Relaxed surfaces of Ni3PtSi4 (P21/m)

Miller indices refer to the conventional cell with roughly a = 5.3 Å, b = 3.4 Å, c = 11.5 Å, beta = 90.4°. A slab's termination, or an adsorbate's site, needn't be the most stable one. Unless it was free, the lattice is the bulk crystal's, which may come from another functional.

A (211) slab (36 Ni, 12 Pt and 48 Si atoms), relaxed in r2SCAN with the first 39 atoms held:
96
Lattice="8.6067 0 0 2.688 11.5962 0 0 0 26.7858" pbc="T T F"
Pt 4.75 10.108 11.099
Si 5.309 6.587 11.19
Ni 9.056 10.767 11.225
Si 7.163 9.358 11.308
Si 9.6 8.334 11.498
Si 2.735 11.378 11.517
Ni 7.665 7.101 11.559
Ni 3.372 7.76 11.694
Ni 2.038 4.215 12.127
Si 2.675 0.597 12.305
Si 4.417 3.641 12.324
Ni 6.351 4.874 12.263
Si 6.853 2.618 12.513
Ni 4.961 1.208 12.597
Si 8.708 5.388 12.632
Pt 0.66 1.868 12.723
Pt 10.635 9.728 13.138
Si 2.587 6.208 13.229
Si 4.441 8.979 13.348
Ni 6.334 10.388 13.265
Si 6.878 7.955 13.538
Ni 4.943 6.722 13.599
Si 8.619 10.999 13.556
Ni 9.256 7.381 13.734
Ni 7.923 3.836 14.167
Si 8.56 0.218 14.345
Ni 3.63 4.495 14.303
Si 1.695 3.262 14.363
Ni 2.239 0.829 14.637
Si 4.131 2.239 14.553
Si 5.986 5.009 14.672
Pt 6.545 1.489 14.763
Pt 7.913 9.349 15.178
Si 8.471 5.829 15.269
Ni 3.612 10.009 15.304
Si 10.326 8.599 15.388
Ni 2.221 6.343 15.638
Si 4.156 7.576 15.578
Si 5.897 10.62 15.596
Si 2.295 7.535 7.366
Si 6.584 8.611 7.519
Ni 4.507 7.696 7.692
Ni 8.84 8.406 7.779
Si 1.224 4.198 8.211
Si 8.087 1.55 8.271
Ni 7.576 4.906 8.261
Si 3.643 3.329 8.393
Ni 3.131 5.588 8.363
Si 5.543 5.942 8.505
Ni 1.662 1.94 8.676
Pt 5.999 2.647 8.703
Si 7.955 6.919 9.127
Si 9.897 9.897 9.056
Pt 7.455 10.311 9.061
Si 2.796 0.082 9.318
Si 3.62 8.929 9.285
Ni 3.112 11.285 9.251
Ni 1.758 7.497 9.625
Ni 6.008 8.093 9.759
Si 5.362 0.839 10.045
Ni 4.721 4.553 10.174
Si 7.118 3.983 10.282
Ni 9.101 5.24 10.274
Si 0.95 2.985 10.493
Ni 7.632 1.595 10.626
Si 2.817 5.768 10.613
Pt 3.448 2.183 10.666
Ni 6.548 6.997 15.791
Ni 5.213 3.477 16.151
Ni 9.551 4.099 16.274
Si 7.634 2.811 16.408
Si 8.5 11.437 16.404
Ni 8.092 0.42 16.618
Si 1.42 1.832 16.594
Pt 3.83 1.125 16.832
Si 3.324 4.684 16.853
Pt 5.172 9.058 17.177
Ni 9.576 9.645 17.226
Si 5.735 5.509 17.473
Si 7.689 8.152 17.538
Ni 8.101 5.861 17.586
Ni 3.838 6.725 17.72
Si 10.049 7.068 17.714
Si 3.208 10.315 17.785
Ni 2.467 3.073 18.159
Ni 6.818 3.683 18.235
Si 4.745 2.764 18.428
Si 9.039 3.96 18.586
Si 5.806 11.175 18.61
Ni 8.17 11.517 18.647
Pt 1.047 0.814 18.719
Si 7.232 1.433 18.676
Pt 2.559 8.566 19.139
Ni 6.817 9.291 19.238
Si 4.918 7.9 19.396
Si 9.015 9.594 19.524

A (102) slab (18 Ni, 6 Pt and 24 Si atoms), relaxed in r2SCAN:
48
Lattice="3.4225 0 0 0 15.4931 0 0 0 25.2201" pbc="T T F"
Si 0.856 1.429 7.165
Si 0.856 8.882 7.362
Si 0.856 12.354 7.808
Si 0.856 4.52 7.888
Ni 2.567 2.967 8.033
Pt 2.567 10.606 7.999
Ni 0.856 14.591 8.133
Ni 0.856 6.794 8.308
Ni 2.567 5.197 9.466
Ni 2.567 12.866 9.476
Pt 0.856 1.364 9.565
Si 2.567 15.133 9.55
Si 2.567 7.474 9.687
Ni 0.856 9.054 9.662
Si 2.567 3.056 10.302
Si 2.567 10.586 10.361
Si 0.856 4.983 10.964
Si 0.856 12.474 11.016
Si 0.856 8.048 11.742
Si 0.856 0.355 11.783
Ni 0.856 2.639 11.894
Ni 2.567 6.501 11.866
Ni 0.856 10.322 11.91
Pt 2.567 14.142 11.867
Ni 2.567 0.894 13.326
Ni 2.567 8.704 13.31
Si 2.567 3.178 13.437
Pt 0.856 4.884 13.353
Ni 0.856 12.525 13.354
Si 2.567 10.978 13.478
Si 2.567 6.552 14.204
Si 2.567 14.043 14.256
Si 0.856 0.477 14.919
Si 0.856 8.44 14.859
Si 0.856 11.552 15.533
Ni 2.567 9.972 15.558
Pt 2.567 2.169 15.655
Si 0.856 3.893 15.67
Ni 0.856 6.16 15.744
Ni 0.856 13.829 15.754
Ni 2.567 12.232 16.912
Ni 2.567 4.435 17.087
Ni 0.856 0.566 17.187
Pt 0.856 8.42 17.221
Si 2.567 14.506 17.332
Si 2.567 6.672 17.412
Si 2.567 10.144 17.858
Si 2.567 2.104 18.055
